Relaxed surfaces of Sc2Ge2O7 (C2/m)

Miller indices refer to the conventional cell with roughly a = 6.6 Å, b = 8.7 Å, c = 4.9 Å, beta = 102.3°. A slab's termination, or an adsorbate's site, needn't be the most stable one. Unless it was free, the lattice is the bulk crystal's, which may come from another functional.

A (111) slab (8 Ge, 28 O and 8 Sc atoms), relaxed in r2SCAN:
44
Lattice="5.4499 0 0 0.8697 7.7647 0 0 0 26.9285" pbc="T T F"
O 3.817 1.062 7.536
O 3.714 4.439 7.937
O 1.192 6.034 7.898
Sc 4.884 2.833 8.204
Ge 5.709 7.493 8.258
O 0.58 0.916 8.671
O 1.312 3.313 8.735
Ge 2.231 4.819 8.769
Sc 2.414 1.211 9.238
O 4.45 7.156 9.419
O 3.842 2.537 9.909
O 2.479 5.259 10.485
O 2.073 0.532 11.161
Sc 4.121 6.462 11.26
Ge 4.198 3.084 11.523
O 5.091 4.591 11.5
O 5.932 6.919 12.14
O 5.314 1.973 12.2
Ge 0.759 0.472 12.325
Sc 1.486 4.915 12.362
O 2.829 3.229 12.584
O 2.86 6.409 12.948
O 1.286 0.896 13.981
O 1.317 4.075 14.345
Sc 2.66 2.39 14.566
Ge 3.387 6.833 14.604
O 4.282 5.331 14.729
O 3.663 0.385 14.788
O 4.505 2.713 15.428
Ge 5.397 4.221 15.405
Sc 5.474 0.843 15.668
O 2.073 6.773 15.767
O 1.667 2.046 16.443
O 5.754 4.767 17.019
O 5.146 0.149 17.509
Sc 1.732 6.094 17.691
Ge 1.915 2.485 18.16
O 2.834 3.991 18.194
O 3.566 6.388 18.258
Sc 4.712 4.472 18.724
Ge 4.757 7.576 18.67
O 2.954 1.271 19.03
O 0.432 2.866 18.991
O 5.779 6.243 19.393

A (20-1) slab (16 Ge, 56 O and 16 Sc atoms), relaxed in r2SCAN with the first 34 atoms held:
88
Lattice="6.8435 0 0 -2.583 13.4411 0 0 0 26.8112" pbc="T T F"
O 4.797 1.691 11.625
O 3.505 8.412 11.625
Ge 3.442 2.81 11.704
Ge 2.15 9.531 11.704
Sc 0.01 2.14 11.917
Sc 3.452 6.307 11.917
Sc -1.282 8.861 11.917
Sc 2.161 13.027 11.917
Ge 0.02 5.637 12.129
Ge -1.271 12.357 12.129
O 6.801 0.035 12.208
O 5.509 6.756 12.208
O -0.301 4.023 12.726
O 1.544 6.257 12.726
O -1.593 10.744 12.726
O 0.253 12.978 12.726
O 3.242 2.975 13.406
O 1.951 9.696 13.406
O -0.057 1.927 14.085
O 3.649 6.413 14.085
O -1.349 8.647 14.085
O 2.357 13.134 14.085
O -0.316 5.915 14.603
O -1.607 12.635 14.603
Ge 6.465 0.313 14.682
Ge 5.173 7.034 14.682
Sc -0.369 3.81 14.894
Sc 1.741 6.364 14.894
Sc -1.66 10.53 14.894
Sc 0.45 13.084 14.894
Ge 3.043 3.14 15.107
Ge 1.751 9.86 15.107
O 1.688 4.259 15.186
O 0.397 10.979 15.186
O 5.286 0.148 7.61
O 1.886 0.253 8.344
O 5.614 4.845 8.286
O 0.594 7.052 8.29
O 4.388 11.334 8.309
O 1.737 4.247 8.398
O 0.46 10.933 8.356
Sc 2.496 11.795 8.64
Ge 0.373 5.377 8.739
Ge -0.934 12.016 8.761
O 2.51 9.223 8.931
Ge 5.083 1.223 8.951
Sc 1.661 2.058 8.969
O 3.802 2.488 8.951
Sc 3.821 4.561 8.977
Sc 0.457 8.885 8.967
Ge 3.739 8.235 9.548
O -0.28 1.973 9.632
O 3.482 6.544 9.74
O -1.489 8.762 9.753
O 1.977 13.281 9.951
O 0.462 5.287 10.495
O -0.851 11.879 10.512
O 1.915 2.235 11.062
O 3.773 4.423 11.085
O 0.671 8.82 11.082
O 2.513 11.088 11.065
O 2.68 1.582 15.746
O 4.523 3.851 15.729
O 1.421 8.248 15.726
O 3.278 10.436 15.749
O 6.044 0.791 16.299
O 4.732 7.383 16.316
O 0.633 12.83 16.86
O -0.161 3.908 17.058
O 1.711 6.127 17.071
O -1.37 10.698 17.179
Ge 1.454 4.436 17.263
Sc 4.736 3.786 17.844
Sc 1.372 8.11 17.834
Sc 3.533 10.613 17.842
O 2.683 3.448 17.881
O 1.391 10.183 17.86
Ge 0.11 11.448 17.86
Ge 6.127 0.654 18.05
Ge 4.82 7.293 18.072
Sc 2.697 0.875 18.171
O 3.456 8.423 18.414
O 0.806 1.336 18.502
O 4.734 1.737 18.455
O 4.599 5.619 18.521
O -0.421 7.825 18.526
O 3.308 12.418 18.467
O -0.092 12.523 19.201

A (110) slab (6 Ge, 21 O and 6 Sc atoms), relaxed in r2SCAN with the first 17 atoms held:
33
Lattice="4.9233 0 0 0.7217 5.4019 0 0 0 29.4546" pbc="T T F"
Sc 4.923 2.18 11.174
O 0.657 0.274 11.656
O 3.712 3.844 11.705
O 3.545 1.358 12.649
O 1.211 3.189 12.6
Sc 4.923 4.853 13.131
Ge 2.563 2.524 13.508
O 3.545 3.696 14.361
O 1.74 1.632 14.727
O 5.58 4.97 15.094
Ge 0.917 0.739 15.947
Sc 4.202 3.812 16.324
O 4.858 1.906 16.806
O 2.268 0.074 16.855
O 5.413 4.821 17.749
O 2.823 2.989 17.799
Sc 3.48 1.083 18.281
O 2.31 1.888 7.388
O 4.921 4.819 7.637
Sc 0.866 3.07 8.12
Ge 3.329 0.782 8.273
O 4.476 1.879 9.12
O 2.299 0.225 9.571
O 1.451 3.324 10
Ge 2.398 4.571 10.781
Ge 1.803 4.094 18.674
O 2.751 5.341 19.455
O 1.18 3.038 19.884
O 3.927 1.384 20.334
Ge 5.074 2.481 21.181
Sc 2.614 0.194 21.335
O 4.204 3.846 21.818
O 1.17 1.375 22.067

A (021) slab (8 Ge, 28 O and 8 Sc atoms), relaxed in r2SCAN with the first 20 atoms held:
44
Lattice="6.5695 0 0 2.2044 6.4772 0 0 0 26.9584" pbc="T T F"
O 6.85 3.881 11.128
Sc 6.569 1.806 11.485
Ge 4.404 4.356 11.558
O 5.225 0.246 11.744
O 2.745 4.698 11.868
O 4.629 2.673 11.992
Ge 7.654 5.04 12.178
Sc 3.285 1.113 12.25
O 5.208 5.515 12.608
O 1.344 1.703 13.063
O 7.43 4.775 13.896
O 3.566 0.962 14.351
Sc 5.489 5.364 14.708
Ge 1.12 1.437 14.781
O 4.145 3.805 14.967
O 6.029 1.779 15.091
O 3.548 6.231 15.214
Ge 4.369 2.121 15.4
Sc 2.204 4.671 15.473
O 1.924 2.596 15.831
O 5.027 4.024 7.476
O 0.946 0.329 8.02
O 3.851 0.79 8.204
Sc 3.366 4.58 8.245
O 1.99 3.006 8.324
Ge 5.586 0.565 8.585
Ge 2.244 1.352 8.786
O 7.846 5.353 8.776
Sc 6.351 3.936 8.87
O 6.012 1.955 9.497
O 4.593 4.667 9.857
O 2.048 1.218 10.547
O 6.726 5.259 16.412
O 4.181 1.81 17.102
O 2.762 4.522 17.461
Sc 2.423 2.541 18.088
O 0.928 1.124 18.183
Ge 6.529 5.125 18.172
Ge 3.188 5.912 18.373
O 6.784 3.471 18.634
Sc 5.408 1.897 18.713
O 4.923 5.687 18.754
O 7.828 6.148 18.938
O 3.747 2.453 19.483

A (31-2) slab (12 Ge, 42 O and 12 Sc atoms), relaxed in r2SCAN with the first 24 atoms held:
66
Lattice="6.842 0 0 0.3896 11.3425 0 0 0 25.4047" pbc="T T F"
O 1.365 9.753 10.886
O 6.77 3.228 10.984
Sc 6.435 5.256 11.272
O 1.648 5.771 11.429
O 4.925 1.066 11.574
Ge 3.004 4.674 11.647
O 4.92 8.923 11.819
Ge 6.447 1.83 11.991
O 4.526 5.438 12.064
O 0.961 0.733 12.209
Sc 3.016 1.248 12.365
O 2.681 3.275 12.654
O 1.633 8.093 12.751
Sc 1.298 10.121 13.039
O 3.353 10.636 13.196
O 6.63 5.931 13.341
Ge 4.709 9.538 13.414
O 6.236 2.446 13.586
Ge 1.31 6.695 13.758
O 6.231 10.303 13.831
O 2.666 5.598 13.976
Sc 4.721 6.113 14.133
O 4.386 8.14 14.421
O 2.949 1.616 14.518
O 5.508 7.074 7.444
O 3.698 4.769 7.493
Sc 3.584 6.627 7.843
O 1.82 2.76 8.182
O 1.584 6.846 8.3
Ge 6.748 6.453 8.429
O 4.801 2.236 8.468
Ge 3.412 3.377 8.499
O 2.173 9.53 8.611
Sc 6.873 2.803 8.929
O 6.499 4.868 9.107
O 5.393 9.859 9.199
O 0.058 0.748 9.411
Sc 4.755 0.43 9.571
Ge 1.8 10.903 9.605
O 3.794 7.415 9.752
O 3.541 3.958 10.138
O 6.528 7.313 10.115
O 2.813 0.513 10.172
Sc 1.836 7.972 10.247
Ge 5.132 8.487 10.165
Ge 6.024 2.882 15.239
Sc 2.478 3.396 15.158
O 1.5 10.856 15.233
O 4.628 4.056 15.29
O 0.772 7.411 15.267
O 0.52 3.954 15.653
Ge 2.514 0.466 15.8
Sc 6.401 10.939 15.833
O 4.256 10.621 15.994
O 5.763 1.509 16.205
O 4.657 6.501 16.298
Sc 4.282 8.566 16.476
O 2.141 1.838 16.794
Ge 0.902 7.992 16.906
O 6.355 9.133 16.937
Ge 4.408 4.916 16.976
O 2.729 4.523 17.105
O 2.494 8.608 17.223
Sc 0.729 4.742 17.562
O 0.616 6.6 17.912
O 5.648 4.294 17.96

A (131) slab (10 Ge, 35 O and 10 Sc atoms), relaxed in r2SCAN:
55
Lattice="6.842 0 0 0.9038 8.9861 0 0 0 25.8006" pbc="T T F"
O 3.652 0.106 7.181
O 6.717 0.009 7.44
Sc 2.694 8.333 7.528
O 2.723 6.432 7.592
Ge 6.02 8.728 8.016
O 5.848 6.918 8.271
O 6.733 3.679 9.13
Ge 6.324 5.552 9.216
Sc 2.984 5.972 9.396
O 3.007 8.129 9.537
O 4.96 0.742 9.562
O 2.799 3.587 9.555
Sc 4.715 2.88 9.76
O 4.802 5.021 9.858
O 0.966 5.928 10.011
Ge 1.248 3.234 10.253
O 1.018 1.538 10.5
Ge 2.557 8.952 10.998
Sc 5.121 0.154 11.577
O 4.975 2.334 11.64
O 2.932 6.486 11.592
O 1.041 4.002 11.829
O 1.093 8.358 11.767
O 5.817 7.017 11.863
O 3.036 0.114 12.079
Sc 0.958 6.253 12.057
Ge 4.339 6.437 12.586
O 4.531 4.771 12.9
Ge 4.722 3.105 13.215
O 5.122 0.442 13.722
Sc 1.262 3.289 13.743
O 3.245 2.525 13.937
O 1.126 1.183 14.034
O 1.178 5.54 13.972
Sc 3.037 0.401 14.224
O 6.129 3.056 14.209
O 4.086 7.207 14.16
Ge 6.504 0.59 14.802
O 1.202 8.004 15.3
Ge 0.971 6.308 15.547
O 1.253 3.613 15.79
O 4.259 4.521 15.943
Sc 4.346 6.662 16.04
O 6.263 5.955 16.245
O 4.102 8.8 16.238
O 6.054 1.413 16.263
Sc 6.077 3.57 16.405
Ge 2.737 3.99 16.585
O 2.329 5.863 16.67
O 3.213 2.624 17.53
Ge 3.041 0.814 17.785
O 6.338 3.11 18.208
Sc 6.368 1.209 18.273
O 1.44 0.547 18.36
O 4.505 0.45 18.62

A (11-1) slab (12 Ge, 42 O and 12 Sc atoms), relaxed in r2SCAN with the first 24 atoms held:
66
Lattice="6.842 0 0 -3.432 10.3516 0 0 0 26.5173" pbc="T T F"
O 3.215 5.021 11.322
O -1.922 10.197 11.322
O -0.057 1.925 12.032
O 1.648 7.101 12.032
Sc 4.73 1.387 12.061
Sc -0.407 6.563 12.061
O -0.072 4.559 12.482
O 1.633 9.735 12.482
Ge 1.299 0.968 12.612
Ge 3.004 6.144 12.612
O 2.821 1.829 12.742
O -2.316 7.005 12.742
O 4.925 2.728 13.775
O -0.212 7.904 13.775
Ge -0.395 3.589 13.905
Ge 1.31 8.765 13.905
O 2.681 5.174 14.035
O -2.456 10.349 14.035
O 0.961 2.632 14.485
Sc 3.016 3.17 14.457
O 2.666 7.808 14.485
Sc -2.121 8.345 14.457
O -0.606 4.712 15.195
O 1.099 9.888 15.195
O -1.441 7.04 7.913
O 3.844 1.734 7.964
Sc 3.472 6.767 8.439
Sc 1.934 1.539 8.481
O 2.301 9.649 8.535
O 3.598 4.863 8.603
O -1.511 9.979 8.587
Ge 5.204 0.95 8.744
O 1.493 7.076 8.672
O -0.161 1.982 8.841
Ge -0.154 6.729 8.98
O 1.982 2.956 9.944
Ge 3.464 3.915 10.038
Ge -1.804 9.099 10.013
O -0.343 5.424 10.118
O 3.707 7.965 10.09
O 4.474 0.434 10.317
O -0.357 8.048 10.356
Sc 1.75 8.837 10.39
Sc -0.019 3.414 10.538
O 4.83 3 10.605
O 2.916 1.557 15.912
Sc 0.923 1.143 15.979
Sc 2.564 6.072 16.128
O 3.272 4.123 16.2
O -2.171 6.861 16.162
O 0.607 6.944 16.427
O -2.185 9.485 16.399
Ge 4.282 0.642 16.479
Ge -0.724 5.809 16.504
O 5.764 1.601 16.573
Ge -2.374 8.179 17.537
O 1.065 2.575 17.676
Ge 2.542 3.607 17.773
O 2.821 7.833 17.845
O -1.017 4.93 17.93
O 0.716 10.046 17.914
Sc 5.811 3.018 18.036
O 2.013 5.26 17.982
Sc 0.842 8.142 18.078
O 3.902 2.824 18.554
O -1.087 7.868 18.604

A (010) slab (6 Ge, 21 O and 6 Sc atoms), relaxed in r2SCAN:
33
Lattice="4.9208 0 0 1.4423 6.4092 0 0 0 26.9125" pbc="T T F"
O 1.426 1.371 7.526
O 4.937 5.038 7.526
Sc 0 0 7.738
O 3.182 3.205 8.571
Ge 2.333 1.749 8.951
Ge 4.03 4.66 8.951
O 3.764 0.703 9.216
O 2.599 5.706 9.216
O 1.403 1.764 10.454
O 4.96 4.645 10.454
Sc 0 0 10.801
Sc 0.721 3.205 11.772
O 4.29 1.528 12.023
O 2.073 4.881 12.023
O 2.46 0 13.456
Ge 3.282 1.524 13.456
O 1.93 2.639 13.456
O 4.433 3.771 13.456
Ge 3.081 4.885 13.456
O 4.29 1.528 14.89
O 2.073 4.881 14.89
Sc 0.721 3.205 15.141
Sc 0 0 16.111
O 1.403 1.764 16.458
O 4.96 4.645 16.458
O 3.764 0.703 17.697
O 2.599 5.706 17.697
Ge 2.333 1.749 17.961
Ge 4.03 4.66 17.961
O 3.182 3.205 18.341
Sc 0 0 19.174
O 1.426 1.371 19.387
O 4.937 5.038 19.387
